Relaxed surfaces of Pd5Ca6 (I4/mmm)

Miller indices refer to the conventional cell with roughly a = 3.5 Å, c = 40.1 Å. A slab's termination, or an adsorbate's site, needn't be the most stable one. Unless it was free, the lattice is the bulk crystal's, which may come from another functional.

A (001) slab with O added as an adsorbate (24 Ca, 1 O and 20 Pd atoms), relaxed in r2SCAN with the first 24 atoms held:
45
Lattice="7.0592 0 0 0 7.0592 0 0 0 32.2992" pbc="T T F"
Ca 0 0 6.325
Ca 3.53 0 6.325
Ca 0 3.53 6.325
Ca 3.53 3.53 6.325
Pd 1.765 1.765 7.899
Pd 5.294 1.765 7.899
Pd 1.765 5.294 7.899
Pd 5.294 5.294 7.899
Ca 0 0 9.729
Ca 3.53 0 9.729
Ca 0 3.53 9.729
Ca 3.53 3.53 9.729
Pd 1.765 1.765 11.429
Pd 5.294 1.765 11.429
Pd 1.765 5.294 11.429
Pd 5.294 5.294 11.429
Ca 0 0 13.171
Ca 3.53 0 13.171
Ca 0 3.53 13.171
Ca 3.53 3.53 13.171
Pd 1.765 1.765 14.9
Pd 5.294 1.765 14.9
Pd 1.765 5.294 14.9
Pd 5.294 5.294 14.9
Ca 3.542 3.542 16.607
Ca 7.047 3.542 16.607
Ca 3.542 7.047 16.607
Ca 7.047 7.047 16.607
Pd 1.765 1.765 18.244
Pd 5.294 1.765 18.329
Pd 1.765 5.294 18.329
Pd 5.294 5.294 18.469
Ca 0.045 0.045 20.037
Ca 3.485 0.045 20.037
Ca 0.045 3.485 20.037
Ca 3.485 3.485 20.037
Pd 5.294 5.294 21.437
Pd 5.294 1.765 21.851
Pd 1.765 5.294 21.851
Pd 1.765 1.765 21.991
Ca 3.664 3.664 23.469
Ca 6.925 3.664 23.469
Ca 3.664 6.925 23.469
Ca 6.925 6.925 23.469
O 5.294 5.294 23.864

A (001) slab with O added as an adsorbate (24 Ca, 1 O and 20 Pd atoms), relaxed in r2SCAN with the first 24 atoms held:
45
Lattice="7.0592 0 0 0 7.0592 0 0 0 32.2992" pbc="T T F"
Ca 0 0 6.325
Ca 3.53 0 6.325
Ca 0 3.53 6.325
Ca 3.53 3.53 6.325
Pd 1.765 1.765 7.899
Pd 5.294 1.765 7.899
Pd 1.765 5.294 7.899
Pd 5.294 5.294 7.899
Ca 0 0 9.729
Ca 3.53 0 9.729
Ca 0 3.53 9.729
Ca 3.53 3.53 9.729
Pd 1.765 1.765 11.429
Pd 5.294 1.765 11.429
Pd 1.765 5.294 11.429
Pd 5.294 5.294 11.429
Ca 0 0 13.171
Ca 3.53 0 13.171
Ca 0 3.53 13.171
Ca 3.53 3.53 13.171
Pd 1.765 1.765 14.9
Pd 5.294 1.765 14.9
Pd 1.765 5.294 14.9
Pd 5.294 5.294 14.9
Ca 3.523 0.027 16.648
Ca 3.525 3.533 16.594
Ca 7.055 3.541 16.608
Ca 0.01 7.028 16.637
Pd 5.382 1.635 18.372
Pd 1.683 1.667 18.37
Pd 1.829 5.41 18.422
Pd 5.231 5.441 18.379
Ca 3.586 3.457 19.862
Ca 7.044 3.594 19.911
Ca 3.521 0.146 20.282
Ca 7.04 6.988 20.29
Pd 1.991 4.977 21.484
Pd 5.532 2.064 21.762
Pd 1.403 1.982 21.903
Pd 4.91 5.203 21.858
Ca 3.522 3.226 23.335
Ca 0.021 4.103 23.514
Ca 2.262 6.785 23.649
Ca 6.008 0.167 23.842
O 0.509 5.962 24.479

A (001) slab (24 Ca and 20 Pd atoms), relaxed in r2SCAN with the first 24 atoms held:
44
Lattice="7.0592 0 0 0 7.0592 0 0 0 32.2992" pbc="T T F"
Ca 0 0 6.325
Ca 3.53 0 6.325
Ca 0 3.53 6.325
Ca 3.53 3.53 6.325
Pd 1.765 1.765 7.899
Pd 5.294 1.765 7.899
Pd 1.765 5.294 7.899
Pd 5.294 5.294 7.899
Ca 0 0 9.729
Ca 3.53 0 9.729
Ca 0 3.53 9.729
Ca 3.53 3.53 9.729
Pd 1.765 1.765 11.429
Pd 5.294 1.765 11.429
Pd 1.765 5.294 11.429
Pd 5.294 5.294 11.429
Ca 0 0 13.171
Ca 3.53 0 13.171
Ca 0 3.53 13.171
Ca 3.53 3.53 13.171
Pd 1.765 1.765 14.9
Pd 5.294 1.765 14.9
Pd 1.765 5.294 14.9
Pd 5.294 5.294 14.9
Ca 0 0 16.617
Ca 3.53 0 16.617
Ca 0 3.53 16.617
Ca 3.53 3.53 16.617
Pd 1.765 1.765 18.361
Pd 5.294 1.765 18.36
Pd 1.765 5.294 18.36
Pd 5.294 5.294 18.365
Ca 0 0 20.062
Ca 3.529 0 20.062
Ca 0 3.529 20.062
Ca 3.529 3.529 20.062
Pd 1.765 1.765 21.892
Pd 5.294 1.765 21.894
Pd 1.765 5.294 21.894
Pd 5.294 5.294 21.895
Ca 0 0 23.465
Ca 3.53 0 23.465
Ca 0 3.53 23.465
Ca 3.53 3.53 23.465
